Relaxed structures: P42/mnm RuIn3(001) on Fm-3m CaO(100)

1 cell of RuIn3(001) on 4 of CaO(100), with [010] along [011]; the film is strained by −3.3% and −3.3% in the plane and +3.9% along its normal. The learned potential PET-MAD placed the film on the substrate, for up to three pairs of terminations. DFT then relaxed up to 6 Å on each side of the interface, with the rest of the substrate held and the rest of the film rigid, and the same atoms of each slab alone.

The interface (32 Ca, 42 In, 32 O and 14 Ru atoms), relaxed in r2SCAN+rVV10:
120
Lattice="6.7783 0 0 0 6.7783 0 0 0 60.48" pbc="T T F"
Ca 1.696 1.692 7.785
Ca 5.085 1.692 7.785
O -0.001 3.386 7.816
O 3.389 3.386 7.816
Ca 1.696 5.081 7.785
Ca 5.085 5.081 7.785
O -0.001 6.775 7.816
O 3.389 6.775 7.816
O 1.694 1.694 10.16
O 5.083 1.694 10.16
Ca 0.001 3.388 10.15
Ca 3.39 3.388 10.15
O 1.694 5.084 10.16
O 5.083 5.084 10.16
Ca 0.001 6.777 10.15
Ca 3.39 6.777 10.15
O 0 0 12.542
O 3.389 0 12.542
Ca 1.695 1.695 12.542
Ca 5.084 1.695 12.542
O 0 3.389 12.542
O 3.389 3.389 12.542
Ca 1.695 5.084 12.542
Ca 5.084 5.084 12.542
Ca 0 0 14.939
Ca 3.389 0 14.939
O 1.695 1.695 14.939
O 5.084 1.695 14.939
Ca 0 3.389 14.939
Ca 3.389 3.389 14.939
O 1.695 5.084 14.939
O 5.084 5.084 14.939
O 0 0 17.335
O 3.389 0 17.335
Ca 1.695 1.695 17.335
Ca 5.084 1.695 17.335
O 0 3.389 17.335
O 3.389 3.389 17.335
Ca 1.695 5.084 17.335
Ca 5.084 5.084 17.335
Ca 0 0 19.732
Ca 3.389 0 19.732
O 1.695 1.695 19.732
O 5.084 1.695 19.732
Ca 0 3.389 19.732
Ca 3.389 3.389 19.732
O 1.695 5.084 19.732
O 5.084 5.084 19.732
O 0.007 0.018 22.131
O 3.418 0.017 22.141
Ca 1.727 1.693 22.11
Ca 5.089 1.703 22.121
O 0.014 3.395 22.096
O 3.41 3.397 22.142
Ca 1.725 5.108 22.101
Ca 5.089 5.101 22.126
O 1.728 1.698 24.393
Ca 0.094 3.422 24.393
O 1.722 5.116 24.439
O 5.12 5.106 24.43
Ca 3.365 3.438 24.546
Ca 0.057 6.775 24.498
O 5.13 1.739 24.57
Ca 3.39 6.777 24.597
In 5.309 2.007 26.791
In 6.538 4.687 27.268
In 1.056 0.998 28.158
In 3.753 4.533 28.248
Ru 5.4 6.726 28.523
Ru 3.411 1.967 28.627
In 5.488 2.115 30.318
In 3.262 6.686 30.306
In 2.031 3.262 30.503
In 6.673 5.458 30.5
In 0.991 0.982 32.294
Ru 6.704 3.325 32.3
In 4.362 4.385 32.294
Ru 2.018 5.414 32.296
In 2.039 3.296 34.08
In 6.687 5.458 34.07
In 5.45 2.043 34.282
In 3.289 6.694 34.283
In 0.982 0.979 36.07
Ru 3.325 2.049 36.069
In 4.38 4.369 36.068
Ru 5.417 6.697 36.069
In 5.451 2.042 37.857
In 3.294 6.689 37.859
In 2.041 3.296 38.056
In 6.689 5.456 38.07
In 0.992 0.987 39.844
In 4.363 4.364 39.847
Ru 6.689 3.322 39.851
Ru 2.041 5.417 39.852
In 2.039 3.296 41.64
In 6.687 5.458 41.63
In 5.45 2.043 41.842
In 3.289 6.694 41.844
In 0.982 0.979 43.63
Ru 3.325 2.049 43.63
In 4.38 4.369 43.628
Ru 5.417 6.697 43.63
In 5.451 2.042 45.417
In 3.294 6.689 45.419
In 2.041 3.296 45.617
In 6.689 5.456 45.631
In 0.981 0.981 47.446
Ru 6.702 3.318 47.363
In 4.358 4.349 47.417
Ru 2.036 5.427 47.37
In 2.042 3.304 49.169
In 6.671 5.408 49.165
In 3.314 6.699 49.344
In 5.52 2.137 49.431
Ru 5.424 6.757 50.986
Ru 3.245 2.1 51.134
In 1.183 0.349 51.509
In 4.302 4.501 51.48
In 1.221 3.282 52.409
In 5.374 1.91 52.782

The strained slab of P42/mnm RuIn3(001) alone (42 In and 14 Ru atoms), relaxed in r2SCAN+rVV10:
56
Lattice="6.7783 0 0 0 6.7783 0 0 0 40.32" pbc="T T F"
In 5.479 2.226 7.144
In 6.635 4.933 7.343
In 1.187 1.082 8.547
In 3.938 4.63 8.61
Ru 5.521 0.087 8.806
Ru 3.547 2.071 8.962
In 3.383 0.006 10.621
In 5.603 2.239 10.627
In 2.139 3.378 10.809
In 6.769 5.552 10.783
In 1.085 1.09 12.599
Ru 0.03 3.437 12.608
In 4.463 4.494 12.615
Ru 2.119 5.525 12.599
In 2.141 3.407 14.388
In 0.01 5.57 14.377
In 3.39 0.027 14.591
In 5.551 2.155 14.59
Ru 5.519 0.031 16.377
In 1.084 1.091 16.377
Ru 3.426 2.161 16.377
In 4.481 4.481 16.375
In 3.395 0.023 18.167
In 5.552 2.154 18.165
In 2.143 3.408 18.364
In 0.012 5.568 18.378
In 1.093 1.099 20.152
Ru 0.012 3.434 20.159
In 4.464 4.476 20.155
Ru 2.142 5.529 20.16
In 2.141 3.407 21.948
In 0.01 5.57 21.938
In 5.551 2.155 22.15
In 3.39 0.027 22.151
Ru 5.519 0.031 23.938
In 1.084 1.091 23.938
Ru 3.426 2.161 23.938
In 4.481 4.481 23.936
In 3.395 0.023 25.727
In 5.552 2.154 25.725
In 2.143 3.408 25.924
In 0.012 5.568 25.938
Ru 0.025 3.43 27.671
In 4.459 4.461 27.725
Ru 2.137 5.538 27.678
In 1.083 1.093 27.754
In 2.143 3.416 29.477
In 6.773 5.52 29.473
In 3.416 0.032 29.652
In 5.621 2.249 29.739
Ru 5.526 0.09 31.294
Ru 3.346 2.212 31.442
In 1.284 0.46 31.816
In 4.404 4.613 31.788
In 1.322 3.394 32.717
In 5.475 2.022 33.09

The interface (32 Ca, 42 In, 32 O and 14 Ru atoms), relaxed in r2SCAN+rVV10:
120
Lattice="6.7783 0 0 0 6.7783 0 0 0 60.48" pbc="T T F"
Ca 1.696 1.692 7.674
Ca 5.085 1.692 7.674
O -0.001 3.386 7.705
O 3.389 3.386 7.705
Ca 1.696 5.081 7.674
Ca 5.085 5.081 7.674
O -0.001 6.775 7.705
O 3.389 6.775 7.705
O 1.694 1.694 10.05
O 5.083 1.694 10.05
Ca 0.001 3.388 10.04
Ca 3.39 3.388 10.04
O 1.694 5.084 10.05
O 5.083 5.084 10.05
Ca 0.001 6.777 10.04
Ca 3.39 6.777 10.04
O 0 0 12.431
O 3.389 0 12.431
Ca 1.695 1.695 12.431
Ca 5.084 1.695 12.431
O 0 3.389 12.431
O 3.389 3.389 12.431
Ca 1.695 5.084 12.431
Ca 5.084 5.084 12.431
Ca 0 0 14.828
Ca 3.389 0 14.828
O 1.695 1.695 14.828
O 5.084 1.695 14.828
Ca 0 3.389 14.828
Ca 3.389 3.389 14.828
O 1.695 5.084 14.828
O 5.084 5.084 14.828
O 0 0 17.224
O 3.389 0 17.224
Ca 1.695 1.695 17.224
Ca 5.084 1.695 17.224
O 0 3.389 17.224
O 3.389 3.389 17.224
Ca 1.695 5.084 17.224
Ca 5.084 5.084 17.224
Ca 0 0 19.621
Ca 3.389 0 19.621
O 1.695 1.695 19.621
O 5.084 1.695 19.621
Ca 0 3.389 19.621
Ca 3.389 3.389 19.621
O 1.695 5.084 19.621
O 5.084 5.084 19.621
O 3.39 0 22.022
O 6.777 0 22.04
Ca 1.716 1.674 22.002
Ca 5.057 1.668 22.005
O 3.39 3.391 22.04
O 6.777 3.391 21.951
Ca 1.722 5.111 22.005
Ca 5.063 5.105 22.003
Ca 0.004 3.387 24.18
O 5.06 1.672 24.276
O 1.719 5.109 24.276
Ca 0.005 0.007 24.428
Ca 3.384 3.386 24.428
O 1.647 1.743 24.489
O 5.133 5.036 24.511
Ca 3.385 0.006 24.643
In 5.704 4.466 26.799
In 1.013 2.377 26.854
In 3.392 3.403 28.222
In 6.771 6.776 28.226
Ru 2.46 0.934 28.588
Ru 4.285 5.888 28.59
In 4.546 1.191 30.267
In 2.21 5.624 30.269
In 1.084 2.318 30.46
In 5.666 4.5 30.46
In 6.769 0.021 32.289
Ru 5.728 2.371 32.287
In 3.374 3.404 32.315
Ru 1.024 4.445 32.287
In 1.048 2.331 34.072
In 5.696 4.494 34.062
In 4.459 1.079 34.274
In 2.297 5.73 34.275
In 6.769 0.014 36.062
Ru 2.333 1.085 36.062
In 3.388 3.405 36.06
Ru 4.426 5.733 36.062
In 4.459 1.078 37.849
In 2.303 5.725 37.851
In 1.05 2.331 38.049
In 5.697 4.492 38.062
In 0.001 0.023 39.837
Ru 5.698 2.358 39.843
In 3.372 3.4 39.84
Ru 1.05 4.453 39.844
In 1.048 2.331 41.632
In 5.696 4.494 41.622
In 4.459 1.079 41.834
In 2.297 5.73 41.836
In 6.769 0.014 43.622
Ru 2.333 1.085 43.622
In 3.388 3.405 43.62
Ru 4.426 5.733 43.622
In 4.459 1.078 45.41
In 2.303 5.725 45.411
In 1.05 2.331 45.609
In 5.697 4.492 45.623
In 6.772 0.019 47.401
Ru 5.72 2.362 47.369
In 3.375 3.404 47.388
Ru 1.032 4.451 47.37
In 1.069 2.327 49.203
In 5.683 4.487 49.199
In 4.514 1.152 49.355
In 2.242 5.657 49.357
Ru 2.421 0.974 51.069
Ru 4.336 5.837 51.065
In 6.764 0.022 51.31
In 3.382 3.403 51.316
In 1.02 2.378 52.876
In 5.732 4.443 52.88

The strained slab of P42/mnm RuIn3(001) alone (42 In and 14 Ru atoms), relaxed in r2SCAN+rVV10:
56
Lattice="6.7783 0 0 0 6.7783 0 0 0 40.32" pbc="T T F"
In 1.022 2.374 7.101
In 5.732 4.448 7.102
In 6.763 0.024 8.646
In 3.376 3.409 8.639
Ru 2.427 0.969 8.911
Ru 4.325 5.85 8.912
In 4.518 1.167 10.606
In 2.233 5.651 10.604
In 1.075 2.328 10.788
In 5.676 4.492 10.789
In 6.769 0.022 12.609
Ru 5.724 2.37 12.603
In 3.374 3.406 12.632
Ru 1.027 4.45 12.603
In 1.048 2.333 14.387
In 5.696 4.495 14.377
In 4.459 1.08 14.59
In 2.298 5.731 14.591
In 6.77 0.016 16.377
Ru 2.334 1.086 16.377
In 3.389 3.406 16.375
Ru 4.426 5.734 16.377
In 4.46 1.079 18.165
In 2.303 5.726 18.166
In 1.05 2.333 18.364
In 5.697 4.493 18.378
In 0.001 0.024 20.152
Ru 5.698 2.359 20.159
In 3.372 3.401 20.155
Ru 1.05 4.454 20.16
In 1.048 2.333 21.948
In 5.696 4.495 21.938
In 4.459 1.08 22.15
In 2.298 5.731 22.151
In 6.77 0.016 23.938
Ru 2.334 1.086 23.937
In 3.389 3.406 23.936
Ru 4.426 5.734 23.938
In 4.46 1.079 25.725
In 2.303 5.726 25.727
In 1.05 2.333 25.924
In 5.697 4.493 25.938
In 6.772 0.021 27.717
Ru 5.72 2.364 27.684
In 3.375 3.406 27.703
Ru 1.033 4.452 27.685
In 1.069 2.328 29.518
In 5.683 4.488 29.514
In 4.514 1.153 29.67
In 2.242 5.658 29.672
Ru 2.421 0.975 31.384
Ru 4.336 5.838 31.38
In 6.764 0.024 31.625
In 3.382 3.404 31.631
In 1.021 2.379 33.191
In 5.732 4.444 33.195
